Relaxed structures from a DFT study of these cases:
- Hf in place of one Mo atom 0.6 Å below the Si-terminated Mo3Si(110) surface
- Hf in place of one Mo atom 1.5 Å below the Si-terminated Mo3Si(110) surface
- Hf in place of one Mo atom 2.4 Å below the Si-terminated Mo3Si(110) surface
- Hf in place of one Mo atom 4.1 Å below the Si-terminated Mo3Si(110) surface

They can include metastable forms, forms that only their symmetry keeps from distorting, and reference structures, such as a clean host or a free molecule. Many lattices were held, and may come from another functional. Learned potentials proposed many of the starting structures, and made any amorphous part.

A slab (1 Hf, 35 Mo and 16 Si atoms), relaxed in rev-vdW-DF2 with the first 16 atoms held:
52
Lattice="8.4742 0 0 -2.8247 7.9895 0 0 0 23.9" pbc="T T F"
Si 0 0 5.5
Si 4.237 0 5.5
Si -1.412 3.995 5.5
Si 2.825 3.995 5.5
Mo 6.356 1.498 6.365
Mo 0.706 2.497 6.365
Mo 0.706 5.493 6.365
Mo 3.531 6.491 6.365
Mo 2.119 0 7.23
Mo 3.531 1.997 7.23
Mo 4.943 3.995 7.23
Mo -2.119 5.992 7.23
Mo 7.768 0.499 8.095
Mo -0.706 3.495 8.095
Mo 2.119 4.494 8.095
Mo 2.119 7.49 8.095
Si 1.409 1.999 8.93
Si 5.649 1.997 8.936
Si 0.001 5.992 8.933
Si 4.235 5.995 8.93
Mo 3.512 0.514 9.831
Mo 3.546 3.485 9.83
Mo 6.335 4.507 9.831
Mo -2.106 7.481 9.836
Mo -0.702 1.996 10.666
Mo 0.708 3.993 10.668
Mo 2.121 5.991 10.668
Mo 3.533 7.986 10.666
Mo 2.113 1.506 11.549
Mo 4.934 5.495 11.549
Mo -0.706 6.491 11.55
Mo 4.968 2.479 11.557
Si 8.461 0.01 12.443
Si -1.408 4 12.411
Si 2.831 3.99 12.413
Si 1.409 7.983 12.411
Mo 6.413 1.457 13.277
Mo 0.615 2.53 13.286
Mo 0.784 5.438 13.251
Mo 3.469 6.567 13.286
Mo 2.13 0.002 14.12
Mo 3.542 1.992 14.09
Mo 4.952 3.986 14.09
Mo 6.358 5.98 14.12
Mo 2.173 4.456 15.049
Mo -0.787 3.532 15.083
Mo 2.057 7.554 15.084
Hf 7.869 0.428 15.305
Si 0.06 5.949 15.636
Si 5.654 1.994 15.68
Si 1.448 2.098 15.678
Si 4.154 5.925 15.678

A slab (1 Hf, 35 Mo and 16 Si atoms), relaxed in rev-vdW-DF2 with the first 16 atoms held:
52
Lattice="8.4742 0 0 -2.8247 7.9895 0 0 0 23.9" pbc="T T F"
Si 0 0 5.5
Si 4.237 0 5.5
Si -1.412 3.995 5.5
Si 2.825 3.995 5.5
Mo 6.356 1.498 6.365
Mo 0.706 2.497 6.365
Mo 0.706 5.493 6.365
Mo 3.531 6.491 6.365
Mo 2.119 0 7.23
Mo 3.531 1.997 7.23
Mo 4.943 3.995 7.23
Mo -2.119 5.992 7.23
Mo 7.768 0.499 8.095
Mo -0.706 3.495 8.095
Mo 2.119 4.494 8.095
Mo 2.119 7.49 8.095
Si 1.41 2.001 8.933
Si 5.65 1.998 8.934
Si 0.002 5.989 8.933
Si 4.236 5.991 8.934
Mo 3.51 0.511 9.829
Mo 3.551 3.484 9.832
Mo 6.336 4.506 9.832
Mo -2.097 7.478 9.829
Mo 6.356 0 10.655
Mo 7.765 1.999 10.669
Mo 0.706 3.995 10.671
Mo 2.122 5.991 10.669
Mo 2.113 1.501 11.546
Mo -0.701 6.488 11.547
Mo 4.947 2.488 11.557
Mo 4.94 5.501 11.557
Si 4.241 0.002 12.409
Si -1.416 4.006 12.428
Si 2.828 3.984 12.428
Si 5.646 7.988 12.409
Mo 6.444 1.434 13.278
Mo 0.632 2.553 13.274
Mo 0.78 5.436 13.274
Mo 3.442 6.555 13.278
Mo 2.119 0 14.104
Mo 3.527 1.953 14.144
Mo -2.115 6.036 14.144
Hf 4.943 3.995 14.241
Mo 7.838 0.47 15.087
Mo -0.724 3.523 15.113
Mo 2.137 4.466 15.113
Mo 2.049 7.52 15.087
Si 5.754 1.888 15.703
Si 1.368 2.03 15.655
Si 0.044 5.959 15.656
Si 4.132 6.101 15.703

A slab (1 Hf, 35 Mo and 16 Si atoms), relaxed in rev-vdW-DF2 with the first 16 atoms held:
52
Lattice="8.4742 0 0 -2.8247 7.9895 0 0 0 23.9" pbc="T T F"
Si 0 0 5.5
Si 4.237 0 5.5
Si -1.412 3.995 5.5
Si 2.825 3.995 5.5
Mo 6.356 1.498 6.365
Mo 0.706 2.497 6.365
Mo 0.706 5.493 6.365
Mo 3.531 6.491 6.365
Mo 2.119 0 7.23
Mo 3.531 1.997 7.23
Mo 4.943 3.995 7.23
Mo -2.119 5.992 7.23
Mo 7.768 0.499 8.095
Mo -0.706 3.495 8.095
Mo 2.119 4.494 8.095
Mo 2.119 7.49 8.095
Si 1.41 1.997 8.937
Si 5.653 1.995 8.937
Si 0.001 5.991 8.935
Si 4.237 5.995 8.937
Mo 3.512 0.51 9.829
Mo 3.547 3.484 9.834
Mo 6.339 4.509 9.829
Mo -2.102 7.478 9.832
Mo -0.702 2 10.674
Mo 0.71 3.998 10.671
Mo 2.117 5.987 10.671
Mo 3.53 7.984 10.674
Mo 4.93 2.506 11.542
Mo 2.116 1.509 11.562
Mo 4.932 5.491 11.562
Mo -0.704 6.49 11.565
Si -1.413 4.024 12.417
Si 2.822 3.996 12.436
Si -2.804 7.975 12.422
Si 1.384 7.98 12.417
Hf 6.418 1.454 13.311
Mo 0.643 2.564 13.285
Mo 0.785 5.437 13.291
Mo 3.446 6.528 13.285
Mo 2.113 0.011 14.14
Mo 3.515 2.011 14.141
Mo 4.925 4.005 14.141
Mo 6.344 5.993 14.14
Mo -0.791 3.553 15.099
Mo 2.167 4.46 15.129
Mo 2.036 7.551 15.099
Mo 7.884 0.417 15.19
Si 1.338 2.058 15.672
Si 0.054 5.954 15.66
Si 4.155 6.042 15.672
Si 5.708 1.957 15.773

A slab (1 Hf, 35 Mo and 16 Si atoms), relaxed in rev-vdW-DF2 with the first 16 atoms held:
52
Lattice="8.4742 0 0 -2.8247 7.9895 0 0 0 23.9" pbc="T T F"
Si 0 0 5.5
Si 4.237 0 5.5
Si -1.412 3.995 5.5
Si 2.825 3.995 5.5
Mo 6.356 1.498 6.365
Mo 0.706 2.497 6.365
Mo 0.706 5.493 6.365
Mo 3.531 6.491 6.365
Mo 2.119 0 7.23
Mo 3.531 1.997 7.23
Mo 4.943 3.995 7.23
Mo -2.119 5.992 7.23
Mo 7.768 0.499 8.095
Mo -0.706 3.495 8.095
Mo 2.119 4.494 8.095
Mo 2.119 7.49 8.095
Si 1.41 1.996 8.937
Si 5.649 1.998 8.927
Si 0.01 5.985 8.936
Si 4.237 5.995 8.937
Mo 3.504 0.509 9.834
Mo 3.524 3.5 9.813
Mo 6.338 4.516 9.834
Mo -2.093 7.472 9.826
Mo -0.687 1.99 10.677
Mo 0.706 3.993 10.678
Mo 2.12 5.993 10.678
Mo 3.544 7.974 10.677
Mo 2.115 1.497 11.572
Hf 4.959 2.486 11.589
Mo 4.943 5.497 11.572
Mo -0.704 6.489 11.56
Si 2.818 4 12.444
Si -2.814 7.982 12.421
Si -1.386 4.008 12.451
Si 1.408 7.96 12.451
Mo 6.474 1.414 13.333
Mo 0.634 2.544 13.301
Mo 0.789 5.434 13.293
Mo 3.462 6.543 13.301
Mo -2.116 5.996 14.142
Mo -0.71 7.985 14.142
Mo 3.521 1.995 14.171
Mo 4.942 4.005 14.171
Mo 7.849 0.443 15.115
Mo -0.767 3.539 15.116
Mo 2.177 4.453 15.117
Mo 2.058 7.533 15.116
Si 1.352 2.046 15.685
Si 5.709 1.956 15.685
Si 0.063 5.948 15.67
Si 4.172 6.033 15.684
